Relaxed structures from a DFT study of atomic Sc adsorbed on Al/Sc-terminated Al3Sc(111) precovered with 12.1 N per nm²

They can include metastable forms and reference structures, such as a clean host or a free molecule. Learned potentials proposed many of the starting structures, and made any amorphous part.

A slab (Al48N14Sc17), relaxed in rev-vdW-DF2 with the first 32 atoms held:
79
Lattice="11.5808 0 0 -5.7904 10.0292 0 0 0 22.5" pbc="T T F"
Sc 0 0 6
Al 2.895 0 6
Sc 5.79 0 6
Al 8.686 0 6
Al -1.448 2.507 6
Al 1.448 2.507 6
Al 4.343 2.507 6
Al 7.238 2.507 6
Sc -2.895 5.015 6
Al 0 5.015 6
Sc 2.895 5.015 6
Al 5.79 5.015 6
Al -4.343 7.522 6
Al -1.448 7.522 6
Al 1.448 7.522 6
Al 4.343 7.522 6
Al 1.448 0.836 8.364
Al 4.343 0.836 8.364
Al 7.238 0.836 8.364
Al 10.133 0.836 8.364
Sc 0 3.343 8.364
Al 2.895 3.343 8.364
Sc 5.79 3.343 8.364
Al 8.686 3.343 8.364
Al -1.448 5.85 8.364
Al 1.448 5.85 8.364
Al 4.343 5.85 8.364
Al 7.238 5.85 8.364
Sc -2.895 8.358 8.364
Al 0 8.358 8.364
Sc 2.895 8.358 8.364
Al 5.79 8.358 8.364
Al 7.232 4.135 10.629
Al -0.01 1.667 10.729
Al 1.401 4.212 10.715
Al 4.322 4.18 10.682
Sc 5.915 6.61 10.746
Al -2.866 6.727 10.668
Al -4.327 9.204 10.708
Al -1.537 9.233 10.68
Sc 8.63 1.646 10.82
Sc 2.879 1.688 10.757
Al 5.734 1.718 10.778
Al 1.454 9.188 10.783
Al -1.46 4.194 10.852
Al 2.952 6.684 10.945
Sc -0.048 6.789 10.917
Al 4.461 9.17 11.006
N -1.408 4.206 12.821
Al 5.621 4.642 13.039
N 2.905 6.634 12.991
N 4.421 9.198 13.043
N 8.625 1.75 13.059
Sc 8.393 5.172 13.08
Al 4.529 7.403 13.114
Sc -0.268 9.957 13.062
Sc 2.806 4.612 13.153
Al -1.307 2.458 13.286
Al 6.978 2.501 13.254
N -0.13 6.89 13.267
Sc 0.413 0.12 13.424
Al 0.068 5.059 13.397
N 6.048 6.441 13.397
Al 2.837 10.004 13.358
Al 1.498 7.628 13.477
Al -1.48 7.456 14.347
N 1.591 9.178 14.425
N 5.912 1.577 14.504
N -0.156 1.742 14.452
Al 4.398 2.635 14.534
N 1.346 4.412 14.49
Al 7.242 7.354 14.464
N -2.851 6.38 14.658
N -4.367 9.087 14.824
Al 1.299 2.668 14.907
N -1.255 9.163 14.967
Al -2.875 10.021 15.099
N 2.898 1.809 15.2
Sc 6.202 0.037 15.743

A slab (Al48N14Sc17), relaxed in rev-vdW-DF2 with the first 32 atoms held:
79
Lattice="11.5808 0 0 -5.7904 10.0292 0 0 0 22.5" pbc="T T F"
Sc 0 0 6
Al 2.895 0 6
Sc 5.79 0 6
Al 8.686 0 6
Al -1.448 2.507 6
Al 1.448 2.507 6
Al 4.343 2.507 6
Al 7.238 2.507 6
Sc -2.895 5.015 6
Al 0 5.015 6
Sc 2.895 5.015 6
Al 5.79 5.015 6
Al -4.343 7.522 6
Al -1.448 7.522 6
Al 1.448 7.522 6
Al 4.343 7.522 6
Al 1.448 0.836 8.364
Al 4.343 0.836 8.364
Al 7.238 0.836 8.364
Al 10.133 0.836 8.364
Sc 0 3.343 8.364
Al 2.895 3.343 8.364
Sc 5.79 3.343 8.364
Al 8.686 3.343 8.364
Al -1.448 5.85 8.364
Al 1.448 5.85 8.364
Al 4.343 5.85 8.364
Al 7.238 5.85 8.364
Sc -2.895 8.358 8.364
Al 0 8.358 8.364
Sc 2.895 8.358 8.364
Al 5.79 8.358 8.364
Al 7.206 4.118 10.625
Al -0.017 1.654 10.717
Al 4.301 4.139 10.74
Al -2.836 6.721 10.673
Al 2.974 6.676 10.74
Al -4.334 9.193 10.692
Al -1.533 9.215 10.689
Al 1.488 9.185 10.749
Sc 8.632 1.647 10.805
Sc 2.863 1.677 10.751
Al 5.72 1.65 10.754
Al 1.432 4.23 10.768
Sc 5.891 6.588 10.84
Al -1.438 4.223 10.864
Sc 0.034 6.804 10.947
Al 4.419 9.148 10.964
N -1.454 4.191 12.828
N 4.352 9.092 12.941
N 8.6 1.692 13.026
Al 5.606 4.618 13.054
Sc 8.352 5.157 13.077
Sc -0.19 9.676 13.084
Al 6.94 2.434 13.17
Al 4.421 7.294 13.225
Al -1.366 2.444 13.313
Sc 2.801 4.797 13.321
N 6.085 6.44 13.259
Al 2.775 9.922 13.294
Sc 0.327 0.04 13.383
Al 0.023 5.078 13.359
N -0.024 6.948 13.456
N 3.136 6.556 14.213
Al 1.609 7.438 14.157
N 5.828 1.514 14.364
N -0.221 1.655 14.426
Al 4.321 2.57 14.372
N 1.23 4.335 14.447
Al 7.22 7.324 14.414
Al -1.477 7.397 14.483
N 1.566 9.227 14.504
N -2.884 6.341 14.669
Al 1.242 2.597 14.818
N -4.408 9.05 14.778
Al -2.911 9.974 15.049
N 2.848 1.759 15.085
N -1.281 9.122 15.053
Sc 6.134 0.135 15.753

A slab (Al48N14Sc17), relaxed in rev-vdW-DF2 with the first 32 atoms held:
79
Lattice="11.5808 0 0 -5.7904 10.0292 0 0 0 22.5" pbc="T T F"
Sc 0 0 6
Al 2.895 0 6
Sc 5.79 0 6
Al 8.686 0 6
Al -1.448 2.507 6
Al 1.448 2.507 6
Al 4.343 2.507 6
Al 7.238 2.507 6
Sc -2.895 5.015 6
Al 0 5.015 6
Sc 2.895 5.015 6
Al 5.79 5.015 6
Al -4.343 7.522 6
Al -1.448 7.522 6
Al 1.448 7.522 6
Al 4.343 7.522 6
Al 1.448 0.836 8.364
Al 4.343 0.836 8.364
Al 7.238 0.836 8.364
Al 10.133 0.836 8.364
Sc 0 3.343 8.364
Al 2.895 3.343 8.364
Sc 5.79 3.343 8.364
Al 8.686 3.343 8.364
Al -1.448 5.85 8.364
Al 1.448 5.85 8.364
Al 4.343 5.85 8.364
Al 7.238 5.85 8.364
Sc -2.895 8.358 8.364
Al 0 8.358 8.364
Sc 2.895 8.358 8.364
Al 5.79 8.358 8.364
Al 5.722 1.621 10.745
Al -0.009 1.666 10.719
Sc 2.868 1.672 10.746
Al 7.192 4.105 10.673
Al -2.832 6.724 10.661
Al -4.333 9.193 10.694
Al -1.528 9.203 10.683
Sc 8.643 1.643 10.794
Al 4.3 4.133 10.753
Al 1.438 4.229 10.788
Sc 5.894 6.588 10.828
Al 2.986 6.669 10.76
Al 1.508 9.18 10.752
Al -1.445 4.234 10.881
Sc 0.049 6.796 10.88
Al 4.44 9.154 10.978
N -1.451 4.254 12.845
N 4.377 9.114 12.949
N 8.635 1.694 13
Al 7.019 2.504 13.148
Al 5.634 4.668 13.097
Sc 8.369 5.25 13.101
Sc -0.135 9.516 13.063
Al 4.458 7.318 13.241
Al -1.375 2.506 13.331
N 6.137 6.486 13.274
Al 2.797 9.934 13.322
Sc 0.333 0.096 13.408
Sc 2.815 4.828 13.357
Al 0.025 5.163 13.375
Al 4.239 2.307 13.579
N -0.007 7.031 13.554
N 5.811 1.473 14.11
N 3.184 6.58 14.247
Al 1.649 7.454 14.278
N -0.251 1.705 14.448
N 1.216 4.409 14.473
Al 7.233 7.376 14.464
Al -1.448 7.43 14.628
N 1.607 9.256 14.562
N 2.836 1.787 14.662
Al 1.236 2.65 14.716
N -2.873 6.39 14.732
N -4.409 9.101 14.809
Al -2.893 10.028 14.948
N -1.271 9.183 15.101
Sc 6.121 0.301 15.663

A slab (Al48N14Sc16), relaxed in rev-vdW-DF2 with the first 32 atoms held:
78
Lattice="11.5808 0 0 -5.7904 10.0292 0 0 0 22.5" pbc="T T F"
Sc 0 0 6
Al 2.895 0 6
Sc 5.79 0 6
Al 8.686 0 6
Al -1.448 2.507 6
Al 1.448 2.507 6
Al 4.343 2.507 6
Al 7.238 2.507 6
Sc -2.895 5.015 6
Al 0 5.015 6
Sc 2.895 5.015 6
Al 5.79 5.015 6
Al -4.343 7.522 6
Al -1.448 7.522 6
Al 1.448 7.522 6
Al 4.343 7.522 6
Al 1.448 0.836 8.364
Al 4.343 0.836 8.364
Al 7.238 0.836 8.364
Al 10.133 0.836 8.364
Sc 0 3.343 8.364
Al 2.895 3.343 8.364
Sc 5.79 3.343 8.364
Al 8.686 3.343 8.364
Al -1.448 5.85 8.364
Al 1.448 5.85 8.364
Al 4.343 5.85 8.364
Al 7.238 5.85 8.364
Sc -2.895 8.358 8.364
Al 0 8.358 8.364
Sc 2.895 8.358 8.364
Al 5.79 8.358 8.364
Al 7.184 4.09 10.646
Al -2.829 6.737 10.634
Al -0.023 1.647 10.695
Al 5.717 1.605 10.731
Sc 2.857 1.668 10.722
Al 1.451 4.191 10.722
Al -4.322 9.194 10.684
Al 1.381 9.19 10.701
Sc 8.623 1.619 10.788
Al 4.307 4.131 10.785
Al -1.458 4.205 10.818
Al 2.967 6.637 10.751
Sc 5.897 6.585 10.837
Al -1.477 9.238 10.827
Al 4.396 9.124 10.98
Sc 0.01 6.746 11.153
N -1.455 4.229 12.773
N 4.403 9.109 12.926
N 8.613 1.67 12.955
Sc 8.322 5.239 12.997
Al -1.316 2.442 13.119
Al 5.533 4.654 13.185
N 6.096 6.461 13.244
Al 4.426 7.305 13.203
Al 7.091 2.612 13.308
Sc 0.387 0.038 13.365
Sc 2.68 4.731 13.363
N 0.007 6.856 13.463
Al 8.83 0.013 13.679
Al -0.171 5.056 13.724
Sc -0.052 9.952 13.674
N 3.117 6.504 14.099
Al 1.629 7.48 14.137
N 5.808 1.821 14.267
Al -1.501 7.489 14.34
N -0.318 1.631 14.367
Al 7.217 7.335 14.448
N 1.679 9.222 14.424
Al 4.282 2.646 14.62
N 1.153 4.296 14.6
N -2.856 6.359 14.588
N -4.483 9.054 14.832
Al 1.126 2.546 14.912
N -1.412 9.153 14.899
N 2.752 1.766 15.089
Al -2.96 9.973 15.134
